Relaxed structures from a DFT study of Mo substituting for Ti at the (011) twin boundary in C54 TiSi2

They can include metastable forms and reference structures, such as a clean host or a free molecule. Learned potentials proposed many of the starting structures, and made any amorphous part.

A bicrystal and its third vector (MoSi128Ti63), relaxed in r2SCAN:
192
Lattice="9.5577 5.9227 0.0004 -9.5577 5.9227 -0.0009 0.0016 -0.0011 23.8876" pbc="T T T"
Ti -0.639 1.71 0
Ti -4.143 4.671 0.001
Ti 0.636 4.672 0
Ti 5.415 4.671 0
Ti -5.418 7.633 -0.001
Ti -0.639 7.632 0.001
Ti 4.141 7.633 0
Ti 0.637 10.594 0
Si -3.001 2.649 1.154
Si 1.777 2.648 1.153
Si -6.558 5.609 1.154
Si -1.779 5.609 1.154
Si 2.999 5.61 1.154
Si 7.778 5.61 1.155
Si -3.003 8.569 1.154
Si 1.776 8.571 1.154
Si 0.605 0.648 1.991
Si -5.386 3.608 1.99
Si -0.606 3.609 1.99
Si 4.172 3.609 1.991
Si -4.178 6.57 1.993
Si 0.604 6.572 1.991
Si 5.383 6.57 1.99
Si -0.606 9.533 1.992
Ti -1.778 1.572 3.027
Ti -3.002 4.536 3.028
Ti 1.776 4.535 3.026
Ti 6.554 4.534 3.024
Ti -6.559 7.495 3.026
Ti -1.778 7.497 3.028
Ti 3 7.498 3.026
Ti 1.777 10.457 3.027
Si 0.588 2.504 3.979
Si -5.371 5.47 3.982
Si -0.588 5.469 3.979
Si 4.188 5.47 3.972
Si -4.192 8.43 3.973
Si 0.591 8.429 3.982
Si 5.366 8.431 3.976
Si -0.589 11.388 3.977
Si -1.782 3.52 5.017
Si 2.994 3.519 5.014
Si -7.775 6.478 5.019
Si -2.992 6.472 5.011
Si 1.787 6.481 5.018
Si 6.561 6.479 5.017
Si -1.788 9.446 5.017
Si 2.991 9.438 5.021
Ti -0.6 1.478 5.976
Ti -4.181 4.439 5.976
Ti 0.601 4.439 5.972
Ti 5.377 4.439 5.968
Ti -5.372 7.406 5.974
Ti -0.6 7.402 5.981
Ti 4.186 7.397 5.973
Ti 0.59 10.359 5.981
Si -2.985 2.397 6.924
Si 1.787 2.398 6.921
Si 7.777 5.333 6.914
Si -6.568 5.363 6.926
Si -1.785 5.356 6.926
Si 2.996 5.362 6.927
Si -2.993 8.324 6.927
Si 1.791 8.317 6.925
Si 0.592 0.448 7.961
Si -5.373 3.413 7.968
Si -0.584 3.413 7.965
Si 4.188 3.412 7.959
Si -4.187 6.373 7.975
Si 0.592 6.366 7.967
Si 5.358 6.392 7.996
Si -0.58 9.32 7.971
Ti -1.779 1.385 8.918
Ti -2.997 4.342 8.916
Ti 1.785 4.343 8.919
Mo 6.552 4.35 8.928
Ti -6.553 7.31 8.916
Ti -1.78 7.301 8.914
Ti 3.004 7.299 8.921
Ti 1.775 10.267 8.919
Si 0.605 2.309 9.949
Si -5.384 5.266 9.948
Si -0.6 5.266 9.947
Si -4.18 8.216 9.927
Si 5.384 8.226 9.941
Si -0.588 11.206 9.947
Si 4.164 5.261 9.96
Si 0.608 8.23 9.956
Si -1.773 3.274 10.788
Si 3.001 3.26 10.789
Si -7.771 6.234 10.791
Si -2.989 6.228 10.788
Si 1.775 6.232 10.792
Si 6.556 6.232 10.784
Si -1.752 9.209 10.792
Si 2.999 9.188 10.788
Ti -0.641 1.24 11.935
Ti -4.137 4.204 11.938
Ti 0.641 4.208 11.942
Ti -5.411 7.17 11.942
Ti -0.64 7.165 11.94
Ti 4.145 7.16 11.938
Ti 0.628 10.131 11.933
Ti 5.418 4.197 11.952
Si -1.773 3.266 13.094
Si 3.004 3.267 13.096
Si -7.781 6.227 13.095
Si -3.001 6.228 13.095
Si 1.778 6.229 13.097
Si 6.554 6.218 13.1
Si -1.778 9.199 13.094
Si 3.001 9.187 13.094
Si 0.605 2.303 13.933
Si -5.383 5.266 13.93
Si -0.603 5.267 13.934
Si 4.173 5.265 13.936
Si -4.174 8.228 13.936
Si 0.607 8.229 13.93
Si 5.385 8.226 13.929
Si -0.6 11.188 13.938
Ti -1.776 1.379 14.963
Ti -3 4.34 14.962
Ti 1.778 4.341 14.966
Ti 6.557 4.34 14.969
Ti -6.556 7.301 14.964
Ti -1.777 7.305 14.964
Ti 3.002 7.303 14.966
Ti 1.78 10.264 14.966
Si 0.592 0.447 15.92
Si -5.367 3.407 15.917
Si -0.589 3.406 15.918
Si 4.189 3.407 15.92
Si -4.188 6.367 15.919
Si 0.59 6.369 15.919
Si 5.371 6.369 15.918
Si -0.589 9.331 15.919
Si -2.99 2.395 16.958
Si 1.789 2.396 16.96
Si -6.563 5.357 16.959
Si -1.786 5.357 16.958
Si 2.993 5.359 16.959
Si 7.772 5.358 16.961
Si -2.991 8.318 16.96
Si 1.789 8.319 16.96
Ti -0.595 1.475 17.914
Ti -4.181 4.436 17.913
Ti 0.597 4.437 17.913
Ti 5.376 4.436 17.915
Ti -5.373 7.398 17.913
Ti -0.595 7.398 17.914
Ti 4.185 7.398 17.913
Ti 0.598 10.36 17.913
Si -1.785 3.516 18.867
Si 2.994 3.515 18.868
Si -7.769 6.477 18.867
Si -2.991 6.477 18.868
Si 1.788 6.477 18.868
Si 6.567 6.477 18.868
Si -1.785 9.438 18.868
Si 2.994 9.438 18.868
Si 0.592 2.504 19.909
Si -5.367 5.466 19.909
Si -0.588 5.465 19.909
Si 4.191 5.466 19.909
Si -4.187 8.428 19.909
Si 0.591 8.427 19.909
Si 5.37 8.428 19.909
Si -0.588 11.388 19.908
Ti -1.776 1.57 20.861
Ti -2.999 4.532 20.861
Ti 1.779 4.532 20.862
Ti 6.559 4.532 20.863
Ti -6.555 7.494 20.861
Ti -1.776 7.494 20.862
Ti 3.002 7.494 20.862
Ti 1.78 10.455 20.862
Si 0.606 0.646 21.895
Si -5.381 3.607 21.895
Si -0.603 3.608 21.895
Si 4.176 3.607 21.895
Si -4.172 6.568 21.896
Si 0.606 6.569 21.895
Si 5.385 6.568 21.896
Si -0.603 9.53 21.897
Si -2.999 2.645 22.733
Si 1.779 2.645 22.733
Si -6.555 5.607 22.733
Si -1.776 5.607 22.733
Si 3.003 5.607 22.734
Si 7.782 5.607 22.734
Si -2.999 8.568 22.734
Si 1.779 8.568 22.734

A bicrystal and its third vector (MoSi32Ti15), relaxed in r2SCAN:
48
Lattice="4.7789 0 0.001 0 5.9227 -0.0011 0.0048 -0.0043 23.869" pbc="T T T"
Ti 4.139 1.712 0.003
Ti 0.634 4.673 0.004
Si 1.776 2.649 1.155
Si 2.996 5.611 1.156
Si 0.604 0.651 1.989
Si 4.168 3.609 1.988
Ti 2.998 1.578 3.031
Ti 1.773 4.539 3.031
Si 0.584 2.509 3.974
Si 4.19 5.475 3.974
Si 1.78 0.558 5.014
Si 2.998 3.528 5.013
Ti 4.186 1.486 5.983
Ti 0.598 4.442 5.976
Si 1.8 2.394 6.905
Si 3.005 5.336 6.899
Si 0.588 0.471 7.991
Si 4.203 3.411 7.955
Ti 3.009 1.388 8.91
Mo 1.786 4.356 8.925
Si 0.608 2.3 9.921
Si 4.185 5.278 9.953
Si 1.796 0.323 10.787
Si 3.031 3.286 10.791
Ti 4.149 1.237 11.923
Ti 0.635 4.204 11.931
Si 1.776 0.296 13.094
Si 3.012 3.275 13.085
Si 0.611 2.303 13.92
Si 4.179 5.267 13.927
Ti 3.007 1.379 14.948
Ti 1.78 4.336 14.952
Si 0.598 0.442 15.906
Si 4.192 3.401 15.907
Si 1.794 2.391 16.948
Si 2.997 5.354 16.947
Ti 4.188 1.472 17.897
Ti 0.603 4.433 17.897
Si 1.792 0.552 18.851
Si 2.999 3.513 18.851
Si 0.596 2.501 19.893
Si 4.195 5.462 19.893
Ti 3.007 1.567 20.845
Ti 1.783 4.528 20.845
Si 0.611 0.64 21.88
Si 4.18 3.602 21.88
Si 1.784 2.64 22.717
Si 3.007 5.601 22.717
